Relaxed surfaces of NbCuAu2TeSe3 (Cm)

Miller indices refer to the conventional cell with roughly a = 8.4 Å, b = 8.7 Å, c = 5.9 Å, beta = 91.9°. A slab's termination, or an adsorbate's site, needn't be the most stable one. Unless it was free, the lattice is the bulk crystal's, which may come from another functional.

A (110) slab (12 Au, 6 Cu, 6 Nb, 18 Se and 6 Te atoms), relaxed in r2SCAN with the first 26 atoms held:
48
Lattice="8.3188 0 0 -0.3052 8.5008 0 0 0 32.9319" pbc="T T F"
Se 0.048 2.041 11.8
Se 3.989 2.203 11.788
Se 4.055 6.291 11.8
Se 7.996 6.453 11.788
Au 4.178 4.234 13.441
Au -0.134 8.485 13.441
Te 2.445 0.109 14.872
Te 6.452 4.36 14.872
Se 2.155 4.118 15.095
Se 6.161 8.368 15.095
Au 6.394 2.146 16.398
Nb 4.226 4.231 16.449
Au 2.082 6.396 16.398
Nb -0.086 8.481 16.449
Cu 2.225 2.123 16.459
Cu 6.232 6.373 16.459
Se 4.21 2.18 17.838
Se -0.102 6.431 17.838
Se 0.269 2.018 17.85
Se 4.276 6.268 17.85
Au 4.399 4.211 19.491
Au 0.087 8.462 19.491
Te 2.666 0.086 20.923
Te 6.673 4.337 20.923
Se 2.375 4.095 21.145
Se 6.382 8.346 21.145
Au 7.973 8.478 7.685
Te 6.091 4.393 8.736
Te 2.297 0.145 8.821
Se 2.015 4.136 8.991
Se 5.877 8.381 9.074
Au 6.191 2.224 10.314
Au 1.834 6.381 10.284
Nb 8.313 0.003 10.443
Cu 1.994 2.183 10.392
Nb 3.999 4.255 10.388
Cu 6.02 6.347 10.393
Cu 2.413 2.103 22.523
Au 6.676 2.158 22.503
Nb 4.448 4.21 22.457
Cu 6.499 6.345 22.524
Au 2.237 6.357 22.475
Nb 0.133 8.462 22.511
Se 4.425 2.089 23.881
Se 4.502 6.33 23.874
Se 0.107 6.495 23.947
Se 0.502 1.921 23.95
Au 4.49 4.211 25.192

A (010) slab (6 Au, 3 Cu, 3 Nb, 9 Se and 3 Te atoms), relaxed in r2SCAN:
24
Lattice="5.8413 0 0 0.27 8.4349 0 0 0 27.7087" pbc="T T F"
Au 0.111 1.935 7.637
Se 1.758 8.271 7.564
Cu 2.902 0.015 9.506
Te 4.172 2.284 9.527
Se 4.621 6.527 9.463
Nb 0.27 8.424 9.557
Se 1.779 8.429 11.51
Au 5.877 2.161 11.608
Au 5.943 6.346 11.691
Se 1.635 4.224 11.887
Se 4.472 2.283 13.854
Nb 0.137 4.245 13.854
Cu 3.041 4.215 13.854
Te 4.348 6.428 13.854
Se 1.635 4.224 15.822
Au 5.943 6.346 16.018
Au 5.877 2.161 16.101
Se 1.779 8.429 16.199
Cu 2.902 0.015 18.203
Te 4.172 2.284 18.182
Se 4.621 6.527 18.246
Nb 0.27 8.424 18.152
Au 0.111 1.935 20.072
Se 1.758 8.271 20.145

A (110) slab (6 Au, 3 Cu, 3 Nb, 9 Se and 3 Te atoms), relaxed in r2SCAN with the first 11 atoms held:
24
Lattice="5.8413 0 0 0.135 6.0532 0 0 0 31.2908" pbc="T T F"
Se 1.502 1.391 11.788
Se 4.458 4.688 11.8
Au 5.735 0.136 13.441
Te 4.085 1.704 14.872
Se 1.502 4.796 15.095
Nb 5.705 0.173 16.449
Au 5.735 3.181 16.398
Cu 2.77 0.163 16.459
Se 1.367 1.568 17.838
Se 4.323 4.865 17.85
Au 5.6 0.312 19.491
Au 0.191 6.044 7.617
Te 4.169 1.563 8.776
Se 1.677 4.586 9.031
Au 5.851 2.993 10.332
Nb 0.137 6.046 10.43
Cu 3.046 6.045 10.395
Te 3.951 1.895 20.923
Se 1.363 4.933 21.118
Cu 2.621 0.321 22.5
Nb 5.568 0.326 22.467
Au 5.576 3.341 22.59
Se 1.166 1.635 23.91
Se 4.234 5.106 23.913

A (001) slab (12 Au, 6 Cu, 6 Nb, 18 Se and 6 Te atoms), relaxed in r2SCAN with the first 26 atoms held:
48
Lattice="8.4392 0 0 0 8.6843 0 0 0 32.2949" pbc="T T F"
Se 8.421 1.969 11.826
Se 4.202 2.373 11.826
Se 4.202 6.311 11.826
Se 8.421 6.715 11.826
Cu 8.365 0 13.228
Cu 4.146 4.342 13.228
Te 6.113 0 14.471
Te 1.893 4.342 14.471
Se 1.82 0 14.708
Se 6.039 4.342 14.708
Au 6.126 2.122 16.123
Au 1.906 2.22 16.123
Au 1.906 6.464 16.123
Au 6.126 6.562 16.123
Nb 8.258 0 16.161
Nb 4.038 4.342 16.161
Se 8.234 1.969 17.664
Se 4.015 2.373 17.664
Se 4.015 6.311 17.664
Se 8.234 6.715 17.664
Cu 8.178 0 19.067
Cu 3.959 4.342 19.067
Te 5.926 0 20.309
Te 1.706 4.342 20.309
Se 1.633 0 20.546
Se 5.852 4.342 20.546
Cu 0.088 0 7.714
Te 6.25 0 8.634
Te 2.176 4.342 8.566
Se 2.056 0 8.9
Se 6.205 4.342 8.85
Au 6.348 2.175 10.263
Au 2.065 2.305 10.29
Nb 4.244 4.342 10.298
Au 2.065 6.379 10.29
Au 6.348 6.51 10.263
Nb 0.011 0 10.361
Nb 8.076 0 22.031
Au 6.022 2.15 21.958
Au 1.652 2.253 21.986
Nb 3.848 4.342 21.964
Au 1.652 6.432 21.986
Au 6.022 6.534 21.958
Se 8.052 1.932 23.53
Se 3.831 2.328 23.491
Se 3.831 6.357 23.491
Se 8.052 6.752 23.53
Cu 3.813 4.342 24.586

A (201) slab (8 Au, 4 Cu, 4 Nb, 12 Se and 4 Te atoms), relaxed in r2SCAN with the first 16 atoms held:
32
Lattice="8.5063 0 0 4.0732 7.4676 0 0 0 26.5709" pbc="T T F"
Nb 8.479 5.033 10.758
Te 4.424 2.626 11.396
Se 10.513 6.241 11.48
Se 8.44 2.721 11.645
Se 6.43 6.107 11.645
Au 4.38 0.132 12.401
Au 2.213 3.782 12.401
Cu 6.444 3.825 12.445
Nb 4.375 2.597 14.126
Te 0.32 0.19 14.764
Se 6.409 3.805 14.848
Se 4.336 0.285 15.013
Se 2.326 3.671 15.013
Au 6.616 1.346 15.769
Cu 2.34 1.389 15.813
Au 4.349 5.164 15.769
Nb 0.017 0.01 7.5
Se 2.028 1.204 8.043
Te 8.53 5.064 8.035
Se 6.488 1.065 8.186
Se 4.042 5.186 8.186
Au 8.503 2.554 9.036
Au 6.314 6.242 9.036
Cu 10.565 6.272 9.072
Nb 0.281 0.167 17.495
Se 2.312 1.372 18.215
Se 6.736 1.246 18.387
Se 4.319 5.317 18.387
Au 8.761 2.833 18.832
Au 6.682 6.334 18.832
Cu 10.765 6.39 18.859
Te 8.803 5.226 19.853
